Relaxed structures: Fr2WOCl5

Hydrostatic pressure was applied to Fr2WOCl5. The atoms and the lattice relaxed at each pressure.

Fr2WOCl5 (I4mm), relaxed in r2SCAN+SOC (our DFT code):
{"group": "I4mm", "cell": {"a": 7.247, "c": 10.765}, "sites": [["Cl", "2a", 0, 0, 0.4688], ["Cl", "8c", 0.2326, 0.2326, 0.2496], ["Fr", "4b", 0, 0.5, 0.4998], ["O", "2a", 0, 0, 0.0714], ["W", "2a", 0, 0, 0.2297]]}

Fr2WOCl5 (I4mm), relaxed in TM (VASP):
{"group": "I4mm", "cell": {"a": 7.081, "c": 10.53}, "sites": [["Cl", "2a", 0, 0, 0.4728], ["Cl", "8c", 0.2381, 0.2381, 0.2501], ["Fr", "4b", 0, 0.5, 0], ["O", "2a", 0, 0, 0.0657], ["W", "2a", 0, 0, 0.229]]}

Fr2WOCl5 (I4mm), at 2 GPa, relaxed in r2SCAN (our DFT code):
{"group": "I4mm", "cell": {"a": 6.942, "c": 10.424}, "sites": [["Cl", "2a", 0, 0, 0.4746], ["Cl", "8c", 0.2416, 0.2416, 0.2501], ["Fr", "4b", 0, 0.5, 0.4997], ["O", "2a", 0, 0, 0.0649], ["W", "2a", 0, 0, 0.2286]]}

Fr2WOCl5 (I4mm), at 2 GPa, relaxed in PBEsol (our DFT code):
{"group": "I4mm", "cell": {"a": 6.837, "c": 10.246}, "sites": [["Cl", "2a", 0, 0, 0.4762], ["Cl", "8c", 0.2438, 0.2438, 0.2506], ["Fr", "4b", 0, 0.5, 0.5], ["O", "2a", 0, 0, 0.061], ["W", "2a", 0, 0, 0.2285]]}

Fr2WOCl5 (I4mm), at 2 GPa, relaxed in r2SCAN+SOC (our DFT code):
{"group": "I4mm", "cell": {"a": 6.94, "c": 10.42}, "sites": [["Cl", "2a", 0, 0, 0.4746], ["Cl", "8c", 0.2417, 0.2417, 0.2501], ["Fr", "4b", 0, 0.5, 0.4997], ["O", "2a", 0, 0, 0.0649], ["W", "2a", 0, 0, 0.2287]]}

Fr2WOCl5 (I4mm), at 2 GPa, relaxed in HSE06 (our DFT code):
{"group": "I4mm", "cell": {"a": 6.978, "c": 10.508}, "sites": [["Cl", "2a", 0, 0, 0.4722], ["Cl", "8c", 0.2396, 0.2396, 0.2502], ["Fr", "4b", 0, 0.5, 0.4997], ["O", "2a", 0, 0, 0.0671], ["W", "2a", 0, 0, 0.2285]]}

Fr2WOCl5 (I4mm), at 4 GPa, relaxed in r2SCAN (our DFT code):
{"group": "I4mm", "cell": {"a": 6.78, "c": 10.18}, "sites": [["Cl", "2a", 0, 0, 0.4787], ["Cl", "8c", 0.2465, 0.2465, 0.2504], ["Fr", "4b", 0, 0.5, 0.4998], ["O", "2a", 0, 0, 0.0602], ["W", "2a", 0, 0, 0.2279]]}

Fr2WOCl5 (I4mm), at 4 GPa, relaxed in PBEsol (our DFT code):
{"group": "I4mm", "cell": {"a": 6.681, "c": 10.002}, "sites": [["Cl", "2a", 0, 0, 0.4805], ["Cl", "8c", 0.2486, 0.2486, 0.2509], ["Fr", "4b", 0, 0.5, 0.5], ["O", "2a", 0, 0, 0.0561], ["W", "2a", 0, 0, 0.2279]]}

Fr2WOCl5 (I4mm), at 4 GPa, relaxed in r2SCAN+SOC (our DFT code):
{"group": "I4mm", "cell": {"a": 6.779, "c": 10.175}, "sites": [["Cl", "2a", 0, 0, 0.4787], ["Cl", "8c", 0.2465, 0.2465, 0.2504], ["Fr", "4b", 0, 0.5, 0.4997], ["O", "2a", 0, 0, 0.0601], ["W", "2a", 0, 0, 0.228]]}

Fr2WOCl5 (I4mm), at 4 GPa, relaxed in HSE06 (our DFT code):
{"group": "I4mm", "cell": {"a": 6.792, "c": 10.241}, "sites": [["Cl", "2a", 0, 0, 0.4765], ["Cl", "8c", 0.2452, 0.2452, 0.2505], ["Fr", "4b", 0, 0.5, 0.4997], ["O", "2a", 0, 0, 0.062], ["W", "2a", 0, 0, 0.2278]]}

Fr2WOCl5 (I4mm), at 8 GPa, relaxed in r2SCAN (our DFT code):
{"group": "I4mm", "cell": {"a": 6.585, "c": 9.828}, "sites": [["Cl", "2a", 0, 0, 0.4843], ["Cl", "8c", 0.2479, 0.2479, 0.7511], ["Fr", "4b", 0, 0.5, 0.4999], ["O", "2a", 0, 0, 0.0527], ["W", "2a", 0, 0, 0.2269]]}

Fr2WOCl5 (I4mm), at 8 GPa, relaxed in PBEsol (our DFT code):
{"group": "I4mm", "cell": {"a": 6.495, "c": 9.656}, "sites": [["Cl", "2a", 0, 0, 0.4861], ["Cl", "8c", 0.2459, 0.2459, 0.7516], ["Fr", "4b", 0, 0.5, 0.0002], ["O", "2a", 0, 0, 0.0485], ["W", "2a", 0, 0, 0.2267]]}

Fr2WOCl5 (I4mm), at 8 GPa, relaxed in r2SCAN+SOC (our DFT code):
{"group": "I4mm", "cell": {"a": 6.584, "c": 9.821}, "sites": [["Cl", "2a", 0, 0, 0.4843], ["Cl", "8c", 0.2479, 0.2479, 0.7511], ["Fr", "4b", 0, 0.5, 0.4999], ["O", "2a", 0, 0, 0.0526], ["W", "2a", 0, 0, 0.2269]]}

Fr2WOCl5 (I4mm), at 8 GPa, relaxed in HSE06 (our DFT code):
{"group": "I4mm", "cell": {"a": 6.583, "c": 9.847}, "sites": [["Cl", "2a", 0, 0, 0.4829], ["Cl", "8c", 0.2487, 0.2487, 0.7512], ["Fr", "4b", 0, 0.5, 0.4999], ["O", "2a", 0, 0, 0.054], ["W", "2a", 0, 0, 0.2267]]}
